Relaxed structures from a DFT study of HNMe2 adsorbed on bare α-MoO3(010)

They can include metastable forms and reference structures, such as a clean host or a free molecule. Learned potentials proposed many of the starting structures, and made any amorphous part.

A slab (C2H7Mo18NO54), relaxed in r2SCAN+rVV10 with the first 27 atoms held:
82
Lattice="11.0355 0 0 0 11.7096 0 0 0 27" pbc="T T F"
O 2.753 3.767 5
O 6.432 3.767 5
O 10.111 3.767 5
O 2.753 7.671 5
O 6.432 7.671 5
O 10.111 7.671 5
O 2.753 11.574 5
O 6.432 11.574 5
O 10.111 11.574 5
Mo 2.754 3.602 6.657
Mo 6.432 3.602 6.657
Mo 10.111 3.602 6.657
Mo 2.754 7.505 6.657
Mo 6.432 7.505 6.657
Mo 10.111 7.505 6.657
Mo 2.754 11.409 6.657
Mo 6.432 11.409 6.657
Mo 10.111 11.409 6.657
O 2.754 1.868 6.876
O 6.432 1.868 6.876
O 10.111 1.868 6.876
O 2.754 5.771 6.876
O 6.432 5.771 6.876
O 10.111 5.771 6.876
O 2.754 9.674 6.876
O 6.432 9.674 6.876
O 10.111 9.674 6.876
O 4.593 0 7.2
O 0.915 3.898 7.198
O 4.592 3.893 7.197
O 8.272 3.897 7.193
O 0.914 7.801 7.193
O 4.593 7.803 7.19
O 8.272 7.801 7.193
O 0.915 11.706 7.196
O 8.272 11.704 7.193
O 6.432 -0.001 9.021
O 10.113 -0.001 9.032
O 2.755 3.901 9.038
O 6.429 3.898 9.025
O 10.11 3.9 9.028
O 2.751 7.803 9.024
O 6.434 7.804 9.024
O 10.11 7.804 9.029
O 2.757 11.708 9.026
O 0.915 2.023 9.35
O 8.271 2.021 9.344
O 4.593 5.932 9.318
O 8.27 5.923 9.35
O 0.916 9.831 9.341
O 4.594 9.824 9.326
O 8.271 9.831 9.347
O 4.588 2.02 9.405
O 0.913 5.927 9.352
Mo 0.917 0.282 9.565
Mo 4.596 0.272 9.566
Mo 8.271 0.281 9.567
Mo 0.914 4.187 9.567
Mo 4.597 4.197 9.567
Mo 8.272 4.183 9.567
Mo 0.913 8.092 9.566
Mo 4.592 8.087 9.558
Mo 8.27 8.09 9.566
O 0.928 0.115 11.226
O 4.618 0.058 11.226
O 8.26 0.127 11.228
O 0.914 4.021 11.228
O 8.266 4.02 11.227
O 4.62 4.085 11.233
O 0.918 7.937 11.226
O 4.59 7.933 11.22
O 8.268 7.931 11.226
H 2.883 2.212 11.973
H 5.464 1.949 12.668
C 2.724 2.187 13.066
H 1.731 1.779 13.251
H 2.758 3.219 13.416
H 3.652 0.42 13.554
C 5.071 1.9 13.697
N 3.719 1.408 13.753
H 5.108 2.911 14.107
H 5.726 1.254 14.281

A slab (C2H7Mo18NO54), relaxed in r2SCAN+rVV10 with the first 27 atoms held:
82
Lattice="11.0355 0 0 0 11.7096 0 0 0 27" pbc="T T F"
O 2.753 3.767 5
O 6.432 3.767 5
O 10.111 3.767 5
O 2.753 7.671 5
O 6.432 7.671 5
O 10.111 7.671 5
O 2.753 11.574 5
O 6.432 11.574 5
O 10.111 11.574 5
Mo 2.754 3.602 6.657
Mo 6.432 3.602 6.657
Mo 10.111 3.602 6.657
Mo 2.754 7.505 6.657
Mo 6.432 7.505 6.657
Mo 10.111 7.505 6.657
Mo 2.754 11.409 6.657
Mo 6.432 11.409 6.657
Mo 10.111 11.409 6.657
O 2.754 1.868 6.876
O 6.432 1.868 6.876
O 10.111 1.868 6.876
O 2.754 5.771 6.876
O 6.432 5.771 6.876
O 10.111 5.771 6.876
O 2.754 9.674 6.876
O 6.432 9.674 6.876
O 10.111 9.674 6.876
O 0.914 3.9 7.193
O 4.593 3.898 7.195
O 8.271 3.898 7.194
O 0.916 7.802 7.195
O 4.593 7.802 7.197
O 8.272 7.801 7.193
O 0.917 11.706 7.197
O 4.591 11.704 7.2
O 8.271 11.705 7.189
O 2.752 3.904 9.024
O 6.43 3.9 9.029
O 10.112 3.904 9.029
O 2.755 7.806 9.032
O 6.434 7.806 9.024
O 10.114 7.803 9.031
O 2.752 11.706 9.047
O 6.432 11.708 9.018
O 10.109 11.706 9.013
O 0.915 2.03 9.338
O 4.585 2.018 9.347
O 8.273 2.023 9.345
O 4.592 5.925 9.348
O 8.271 5.926 9.35
O 0.913 9.833 9.345
O 8.274 9.829 9.341
O 0.916 5.931 9.355
O 4.59 9.827 9.359
Mo 0.908 0.293 9.554
Mo 4.6 0.279 9.567
Mo 8.272 0.282 9.561
Mo 0.915 4.191 9.566
Mo 4.592 4.184 9.565
Mo 8.271 4.185 9.568
Mo 0.917 8.095 9.569
Mo 4.598 8.084 9.567
Mo 8.274 8.09 9.566
O 0.871 0.133 11.219
O 4.655 0.126 11.232
O 8.269 0.119 11.221
O 0.922 4.02 11.226
O 4.588 4.02 11.225
O 8.27 4.024 11.227
O 0.926 7.944 11.232
O 4.616 7.919 11.228
O 8.267 7.937 11.227
H 2.573 10.126 12.058
H 2.642 0.954 12.847
C 2.67 9.913 13.138
H 3.174 8.954 13.25
H 1.658 9.836 13.539
H 4.371 10.971 13.582
N 3.394 10.942 13.836
C 2.786 0.537 13.857
H 1.801 0.473 14.323
H 3.405 1.227 14.429

A slab (C2H7Mo18NO54), relaxed in r2SCAN+rVV10 with the first 27 atoms held:
82
Lattice="11.0355 0 0 0 11.7096 0 0 0 27" pbc="T T F"
O 2.753 3.767 5
O 6.432 3.767 5
O 10.111 3.767 5
O 2.753 7.671 5
O 6.432 7.671 5
O 10.111 7.671 5
O 2.753 11.574 5
O 6.432 11.574 5
O 10.111 11.574 5
Mo 2.754 3.602 6.657
Mo 6.432 3.602 6.657
Mo 10.111 3.602 6.657
Mo 2.754 7.505 6.657
Mo 6.432 7.505 6.657
Mo 10.111 7.505 6.657
Mo 2.754 11.409 6.657
Mo 6.432 11.409 6.657
Mo 10.111 11.409 6.657
O 2.754 1.868 6.876
O 6.432 1.868 6.876
O 10.111 1.868 6.876
O 2.754 5.771 6.876
O 6.432 5.771 6.876
O 10.111 5.771 6.876
O 2.754 9.674 6.876
O 6.432 9.674 6.876
O 10.111 9.674 6.876
O 0.914 3.898 7.193
O 4.593 3.9 7.19
O 8.272 3.898 7.193
O 0.915 7.802 7.196
O 4.593 7.806 7.2
O 8.272 7.801 7.193
O 0.915 11.705 7.198
O 4.592 11.7 7.197
O 8.272 11.704 7.193
O 2.751 3.9 9.024
O 6.434 3.901 9.024
O 10.11 3.901 9.029
O 2.757 7.805 9.026
O 6.432 7.806 9.021
O 10.113 7.806 9.032
O 2.755 11.708 9.038
O 6.429 11.705 9.025
O 10.11 11.707 9.028
O 4.593 2.029 9.318
O 8.27 2.02 9.349
O 0.916 5.928 9.342
O 4.593 5.921 9.327
O 8.271 5.928 9.347
O 0.915 9.83 9.35
O 8.271 9.828 9.343
O 0.913 2.024 9.353
O 4.588 9.827 9.405
Mo 0.914 0.284 9.567
Mo 4.597 0.294 9.567
Mo 8.272 0.28 9.567
Mo 0.913 4.189 9.566
Mo 4.592 4.184 9.559
Mo 8.27 4.187 9.567
Mo 0.917 8.089 9.564
Mo 4.596 8.079 9.566
Mo 8.271 8.087 9.566
O 0.914 0.118 11.228
O 8.267 0.117 11.227
O 4.621 0.182 11.233
O 0.918 4.034 11.227
O 4.59 4.03 11.22
O 8.268 4.028 11.226
O 0.928 7.922 11.226
O 4.618 7.865 11.226
O 8.261 7.934 11.227
H 2.887 10.012 11.971
H 5.468 9.756 12.671
C 2.726 9.992 13.063
H 1.734 9.583 13.249
H 2.756 11.027 13.408
H 3.658 8.231 13.563
C 5.072 9.715 13.699
N 3.722 9.22 13.757
H 5.106 10.73 14.1
H 5.728 9.076 14.29

A slab (C2H7Mo18NO54), relaxed in r2SCAN+rVV10 with the first 27 atoms held:
82
Lattice="11.0355 0 0 0 11.7096 0 0 0 27" pbc="T T F"
O 2.753 3.767 5
O 6.432 3.767 5
O 10.111 3.767 5
O 2.753 7.671 5
O 6.432 7.671 5
O 10.111 7.671 5
O 2.753 11.574 5
O 6.432 11.574 5
O 10.111 11.574 5
Mo 2.754 3.602 6.657
Mo 6.432 3.602 6.657
Mo 10.111 3.602 6.657
Mo 2.754 7.505 6.657
Mo 6.432 7.505 6.657
Mo 10.111 7.505 6.657
Mo 2.754 11.409 6.657
Mo 6.432 11.409 6.657
Mo 10.111 11.409 6.657
O 2.754 1.868 6.876
O 6.432 1.868 6.876
O 10.111 1.868 6.876
O 2.754 5.771 6.876
O 6.432 5.771 6.876
O 10.111 5.771 6.876
O 2.754 9.674 6.876
O 6.432 9.674 6.876
O 10.111 9.674 6.876
O 0.915 0 7.2
O 0.916 3.893 7.197
O 4.592 3.898 7.198
O 8.271 3.897 7.194
O 0.915 7.803 7.19
O 4.593 7.801 7.193
O 8.271 7.801 7.193
O 4.592 11.706 7.196
O 8.271 11.704 7.193
O 6.43 0 9.033
O 10.111 0 9.021
O 2.753 3.901 9.038
O 6.433 3.901 9.029
O 10.114 3.899 9.025
O 2.757 7.803 9.024
O 6.433 7.805 9.029
O 10.11 7.805 9.025
O 2.751 11.708 9.026
O 4.593 2.023 9.35
O 8.273 2.021 9.344
O 0.914 5.933 9.317
O 8.273 5.923 9.35
O 0.914 9.825 9.327
O 4.592 9.831 9.342
O 8.272 9.831 9.347
O 0.919 2.02 9.405
O 4.594 5.927 9.353
Mo 0.911 0.273 9.566
Mo 4.59 0.282 9.565
Mo 8.272 0.281 9.567
Mo 0.911 4.198 9.566
Mo 4.594 4.188 9.567
Mo 8.271 4.183 9.567
Mo 0.916 8.087 9.558
Mo 4.594 8.092 9.566
Mo 8.273 8.09 9.567
O 0.889 0.059 11.226
O 4.578 0.116 11.227
O 8.284 0.128 11.228
O 4.593 4.021 11.229
O 8.277 4.02 11.227
O 0.887 4.086 11.232
O 0.918 7.933 11.22
O 4.59 7.937 11.227
O 8.275 7.931 11.226
H 2.623 2.212 11.982
H 0.038 1.963 12.664
C 2.778 2.188 13.075
H 3.766 1.775 13.265
H 2.75 3.223 13.422
H 1.836 0.43 13.567
C 0.425 1.92 13.695
N 1.774 1.42 13.761
H 0.392 2.934 14.097
H 10.799 1.283 14.28

A slab (C2H7Mo18NO54), relaxed in r2SCAN+rVV10 with the first 27 atoms held:
82
Lattice="11.0355 0 0 0 11.7096 0 0 0 27" pbc="T T F"
O 2.753 3.767 5
O 6.432 3.767 5
O 10.111 3.767 5
O 2.753 7.671 5
O 6.432 7.671 5
O 10.111 7.671 5
O 2.753 11.574 5
O 6.432 11.574 5
O 10.111 11.574 5
Mo 2.754 3.602 6.657
Mo 6.432 3.602 6.657
Mo 10.111 3.602 6.657
Mo 2.754 7.505 6.657
Mo 6.432 7.505 6.657
Mo 10.111 7.505 6.657
Mo 2.754 11.409 6.657
Mo 6.432 11.409 6.657
Mo 10.111 11.409 6.657
O 2.754 1.868 6.876
O 6.432 1.868 6.876
O 10.111 1.868 6.876
O 2.754 5.771 6.876
O 6.432 5.771 6.876
O 10.111 5.771 6.876
O 2.754 9.674 6.876
O 6.432 9.674 6.876
O 10.111 9.674 6.876
O 4.593 -0.001 7.2
O 0.915 3.897 7.198
O 4.592 3.894 7.198
O 8.272 3.897 7.193
O 0.914 7.801 7.193
O 4.593 7.802 7.19
O 8.272 7.801 7.193
O 0.915 11.705 7.197
O 8.272 11.704 7.193
O 2.757 0.001 9.024
O 6.431 0.002 9.02
O 10.113 0.002 9.034
O 2.755 3.904 9.034
O 6.429 3.901 9.022
O 10.111 3.902 9.028
O 2.752 7.806 9.023
O 6.433 7.807 9.024
O 10.111 7.807 9.028
O 8.27 2.019 9.345
O 4.594 5.931 9.327
O 0.916 9.83 9.345
O 4.594 9.825 9.33
O 0.917 2.02 9.353
O 4.589 2.017 9.399
O 0.913 5.925 9.354
O 8.27 5.921 9.353
O 8.271 9.83 9.351
Mo 0.917 0.276 9.566
Mo 4.596 0.268 9.564
Mo 8.271 0.276 9.569
Mo 0.913 4.183 9.566
Mo 4.597 4.192 9.563
Mo 8.271 4.178 9.567
Mo 0.914 8.088 9.567
Mo 4.592 8.084 9.56
Mo 8.27 8.086 9.568
O 0.935 0.115 11.23
O 4.612 0.064 11.227
O 8.255 0.129 11.231
O 0.916 4.019 11.229
O 8.262 4.015 11.228
O 4.616 4.069 11.231
O 0.92 7.934 11.228
O 4.589 7.934 11.222
O 8.268 7.929 11.228
H 2.858 2.235 11.965
H 5.499 1.992 12.68
C 2.72 2.205 13.058
H 1.738 1.782 13.259
H 2.757 3.235 13.414
H 3.676 0.436 13.526
N 3.74 1.429 13.706
C 5.083 1.938 13.698
H 5.094 2.949 14.109
H 5.728 1.296 14.295

A slab (C2H7Mo18NO54), relaxed in r2SCAN+rVV10 with the first 27 atoms held:
82
Lattice="11.0355 0 0 0 11.7096 0 0 0 27" pbc="T T F"
O 2.753 3.767 5
O 6.432 3.767 5
O 10.111 3.767 5
O 2.753 7.671 5
O 6.432 7.671 5
O 10.111 7.671 5
O 2.753 11.574 5
O 6.432 11.574 5
O 10.111 11.574 5
Mo 2.754 3.602 6.657
Mo 6.432 3.602 6.657
Mo 10.111 3.602 6.657
Mo 2.754 7.505 6.657
Mo 6.432 7.505 6.657
Mo 10.111 7.505 6.657
Mo 2.754 11.409 6.657
Mo 6.432 11.409 6.657
Mo 10.111 11.409 6.657
O 2.754 1.868 6.876
O 6.432 1.868 6.876
O 10.111 1.868 6.876
O 2.754 5.771 6.876
O 6.432 5.771 6.876
O 10.111 5.771 6.876
O 2.754 9.674 6.876
O 6.432 9.674 6.876
O 10.111 9.674 6.876
O 0.915 3.899 7.193
O 4.593 3.897 7.195
O 8.271 3.897 7.194
O 0.915 7.801 7.196
O 4.593 7.801 7.197
O 8.272 7.8 7.193
O 0.916 11.705 7.197
O 4.591 11.704 7.201
O 8.271 11.704 7.19
O 6.431 0 9.018
O 10.111 -0.001 9.016
O 2.753 3.906 9.022
O 6.43 3.902 9.028
O 10.112 3.905 9.028
O 2.754 7.807 9.031
O 6.433 7.809 9.025
O 10.115 7.806 9.031
O 2.752 11.707 9.04
O 0.916 2.027 9.339
O 8.273 2.019 9.348
O 8.274 9.828 9.344
O 4.585 2.015 9.351
O 0.915 5.93 9.358
O 4.592 5.924 9.354
O 8.271 5.924 9.353
O 0.915 9.831 9.351
O 4.588 9.824 9.356
Mo 0.909 0.288 9.554
Mo 4.599 0.273 9.563
Mo 8.272 0.275 9.563
Mo 0.915 4.187 9.566
Mo 4.592 4.18 9.566
Mo 8.271 4.179 9.569
Mo 0.917 8.09 9.57
Mo 4.597 8.079 9.568
Mo 8.273 8.084 9.568
O 0.883 0.132 11.221
O 4.643 0.116 11.231
O 8.266 0.116 11.225
O 0.924 4.016 11.226
O 4.587 4.015 11.227
O 8.27 4.02 11.229
O 0.927 7.939 11.234
O 4.609 7.925 11.232
O 8.267 7.935 11.23
H 2.511 10.08 12.068
H 2.615 0.961 12.89
C 2.651 9.884 13.144
H 3.162 8.929 13.249
H 4.378 10.948 13.513
H 1.657 9.819 13.589
N 3.405 10.926 13.783
C 2.801 0.517 13.88
H 1.837 0.436 14.384
H 3.449 1.187 14.442
